Relaxed crystal structures

Na2CuSbSe4 (I-42m), relaxed in r2SCAN+rVV10:
{"group": "I-42m", "cell": {"a": 5.702, "c": 13.606}, "sites": [["Na", "4d", 0, 0.5, 0.25], ["Cu", "2a", 0, 0, 0], ["Sb", "2b", 0, 0, 0.5], ["Se", "8i", 0.2424, 0.2424, 0.1054]]}

KCu2AsSe4 (I-42m), relaxed in r2SCAN+rVV10:
{"group": "I-42m", "cell": {"a": 6.511, "c": 8.998}, "sites": [["Cu", "4d", 0, 0.5, 0.25], ["As", "2a", 0, 0, 0], ["K", "2b", 0, 0, 0.5], ["Se", "8i", 0.2037, 0.2037, 0.1586]]}

KCu2AsS4 (I-42m), relaxed in r2SCAN+rVV10:
{"group": "I-42m", "cell": {"a": 6.19, "c": 8.553}, "sites": [["Cu", "4d", 0, 0.5, 0.25], ["As", "2a", 0, 0, 0], ["K", "2b", 0, 0, 0.5], ["S", "8i", 0.1993, 0.1993, 0.1561]]}

KCu2GeSe4 (I-42m), relaxed in r2SCAN+rVV10:
{"group": "I-42m", "cell": {"a": 6.631, "c": 8.358}, "sites": [["Cu", "4d", 0, 0.5, 0.25], ["Ge", "2a", 0, 0, 0], ["K", "2b", 0, 0, 0.5], ["Se", "8i", 0.2041, 0.2041, 0.1652]]}

NaCu2AsSe4 (I-42m), relaxed in r2SCAN+rVV10:
{"group": "I-42m", "cell": {"a": 6.081, "c": 10.018}, "sites": [["Cu", "4d", 0, 0.5, 0.25], ["As", "2a", 0, 0, 0], ["Na", "2b", 0, 0, 0.5], ["Se", "8i", 0.2199, 0.2199, 0.1432]]}

TlCu2SiSe4 (I-42m), relaxed in r2SCAN+rVV10:
{"group": "I-42m", "cell": {"a": 6.361, "c": 9.012}, "sites": [["Cu", "4d", 0, 0.5, 0.25], ["Si", "2a", 0, 0, 0], ["Tl", "2b", 0, 0, 0.5], ["Se", "8i", 0.2036, 0.2036, 0.1494]]}

TlCu2GeTe4 (I-42m), relaxed in r2SCAN+rVV10:
{"group": "I-42m", "cell": {"a": 6.402, "c": 11.601}, "sites": [["Cu", "4d", 0, 0.5, 0.25], ["Ge", "2a", 0, 0, 0], ["Tl", "2b", 0, 0, 0.5], ["Te", "8i", 0.2213, 0.2213, 0.1455]]}

CsLiCu2S4 (I-42m), relaxed in r2SCAN+rVV10:
{"group": "I-42m", "cell": {"a": 5.281, "c": 12.496}, "sites": [["Cu", "4d", 0, 0.5, 0.25], ["Li", "2a", 0, 0, 0], ["Cs", "2b", 0, 0, 0.5], ["S", "8i", 0.1444, 0.1444, 0.1652]]}

CsCu3S4 (I-42m), relaxed in r2SCAN+rVV10:
{"group": "I-42m", "cell": {"a": 5.314, "c": 12.076}, "sites": [["Cu", "4d", 0, 0.5, 0.25], ["Cu", "2a", 0, 0, 0], ["Cs", "2b", 0, 0, 0.5], ["S", "8i", 0.1471, 0.1471, 0.1637]]}

KCu2SiSe4 (I-42m), relaxed in r2SCAN+rVV10:
{"group": "I-42m", "cell": {"a": 6.563, "c": 8.331}, "sites": [["Cu", "4d", 0, 0.5, 0.25], ["Si", "2a", 0, 0, 0], ["K", "2b", 0, 0, 0.5], ["Se", "8i", 0.1999, 0.1999, 0.1567]]}
